Relaxed surfaces of NaCuSnTeSe (Pnma)

Miller indices refer to the conventional cell with roughly a = 16.4 Å, b = 4.2 Å, c = 7.5 Å. A slab's termination, or an adsorbate's site, needn't be the most stable one. Unless it was free, the lattice is the bulk crystal's, which may come from another functional.

A (101) slab (8 Cu, 8 Na, 8 Se, 8 Sn and 8 Te atoms), relaxed in r2SCAN:
40
Lattice="4.2474 0 0 0 17.7665 0 0 0 29.0662" pbc="T T F"
Sn 1.062 7.044 7.627
Se 3.186 8.49 8.715
Sn 3.186 12.285 8.891
Te 3.186 15.207 9.061
Te 1.062 4.929 9.622
Na 1.062 17.561 9.607
Cu 3.186 6.449 10.255
Cu 1.062 14.742 10.582
Se 1.062 12.03 10.703
Na 1.062 9.093 10.759
Se 3.186 0.814 11.33
Cu 3.186 16.009 11.563
Na 3.186 3.693 11.688
Cu 1.062 6.185 11.889
Te 3.186 7.613 12.664
Na 3.186 13.062 12.695
Te 1.062 15.434 13.116
Sn 1.062 0.643 13.235
Se 1.062 4.245 13.78
Sn 1.062 10.075 14.176
Sn 3.186 5.762 14.89
Se 3.186 11.593 15.286
Sn 3.186 15.195 15.831
Te 3.186 0.404 15.95
Na 1.062 2.775 16.371
Te 1.062 8.225 16.402
Cu 3.186 9.653 17.177
Na 1.062 12.145 17.378
Cu 1.062 17.595 17.503
Se 1.062 15.024 17.736
Na 3.186 6.744 18.307
Se 3.186 3.808 18.363
Cu 3.186 1.095 18.484
Cu 1.062 9.388 18.812
Te 3.186 10.909 19.445
Na 3.186 16.043 19.459
Te 1.062 0.631 20.006
Sn 1.062 3.553 20.175
Se 1.062 7.348 20.351
Sn 3.186 8.793 21.44

A (100) slab (4 Cu, 4 Na, 4 Se, 4 Sn and 4 Te atoms), relaxed in r2SCAN:
20
Lattice="4.2474 0 0 0 7.5017 0 0 0 28.7268" pbc="T T F"
Se 3.186 5.157 7.406
Na 1.062 3.157 7.792
Sn 1.062 6.812 8.197
Te 3.186 1.836 9.746
Cu 3.186 4.457 9.849
Cu 1.062 3.079 10.83
Te 1.062 5.716 10.919
Sn 3.186 0.597 12.404
Na 3.186 4.398 13.004
Se 1.062 2.299 13.28
Se 3.186 6.049 15.447
Na 1.062 0.648 15.723
Sn 1.062 4.348 16.323
Te 3.186 1.965 17.808
Cu 3.186 6.829 17.897
Cu 1.062 0.706 18.878
Te 1.062 5.587 18.981
Sn 3.186 3.061 20.53
Na 3.186 6.908 20.935
Se 1.062 1.406 21.321

A (001) slab (8 Cu, 8 Na, 8 Se, 8 Sn and 8 Te atoms), relaxed in r2SCAN:
40
Lattice="4.2474 0 0 0 16.1051 0 0 0 32.4084" pbc="T T F"
Sn 1.062 1.909 7.537
Te 1.062 15.348 8.706
Se 3.186 2.845 9.08
Cu 3.186 0.414 9.87
Na 3.186 13.487 10.163
Sn 3.186 6.135 11.114
Na 1.062 2.613 11.21
Cu 1.062 15.639 11.298
Se 1.062 13.181 12.15
Te 3.186 8.756 12.366
Te 3.186 0.624 12.535
Se 1.062 5.147 12.662
Cu 1.062 7.786 13.591
Na 1.062 10.786 13.726
Sn 3.186 14.08 13.827
Sn 1.062 1.966 14.935
Na 3.186 5.359 14.86
Cu 3.186 8.546 14.986
Se 3.186 10.998 15.834
Te 1.062 7.379 16.18
Te 1.062 15.432 16.228
Se 3.186 2.945 16.574
Cu 3.186 0.494 17.422
Sn 1.062 10.018 17.473
Na 3.186 13.412 17.549
Sn 3.186 6.028 18.581
Na 1.062 2.733 18.683
Cu 1.062 15.839 18.817
Se 1.062 13.199 19.746
Te 3.186 8.677 19.873
Te 3.186 0.703 20.042
Se 1.062 5.128 20.259
Cu 1.062 7.586 21.11
Na 1.062 10.665 21.198
Sn 3.186 14.187 21.295
Na 3.186 5.434 22.245
Cu 3.186 8.466 22.538
Se 3.186 10.897 23.328
Te 1.062 7.296 23.703
Sn 1.062 9.961 24.871

A (201) slab (8 Cu, 8 Na, 8 Se, 8 Sn and 8 Te atoms), relaxed in r2SCAN with the first 16 atoms held:
40
Lattice="4.2474 0 0 0 22.0108 0 0 0 24.8728" pbc="T T F"
Sn 1.062 0.299 10.635
Sn 3.186 5.798 10.64
Se 1.062 15.513 10.592
Na 1.062 12.614 11.028
Te 1.062 8.45 11.485
Te 1.062 19.499 11.532
Cu 3.186 10.073 11.598
Na 3.186 17.102 11.974
Na 1.062 3.352 12.899
Te 3.186 0.955 13.341
Cu 1.062 10.38 13.275
Te 3.186 12.004 13.388
Na 3.186 7.839 13.845
Sn 1.062 14.656 14.233
Sn 3.186 20.154 14.237
Se 3.186 4.94 14.281
Na 1.062 20.259 7.659
Te 3.186 6.669 7.81
Te 3.186 17.897 7.807
Na 3.186 2.908 8.424
Cu 1.062 5.634 8.735
Sn 1.062 9.545 8.738
Se 3.186 21.95 8.747
Sn 3.186 15.124 8.77
Se 3.186 11.302 9.401
Cu 1.062 17.86 9.432
Cu 3.186 19.412 9.929
Se 1.062 3.709 10.143
Se 3.186 16.745 14.73
Cu 1.062 1.042 14.944
Cu 3.186 2.593 15.441
Se 1.062 9.151 15.472
Sn 1.062 5.33 16.103
Sn 3.186 10.909 16.134
Cu 3.186 14.82 16.138
Se 1.062 20.515 16.126
Na 1.062 17.546 16.449
Te 1.062 2.557 17.065
Te 1.062 13.785 17.062
Na 3.186 0.195 17.214
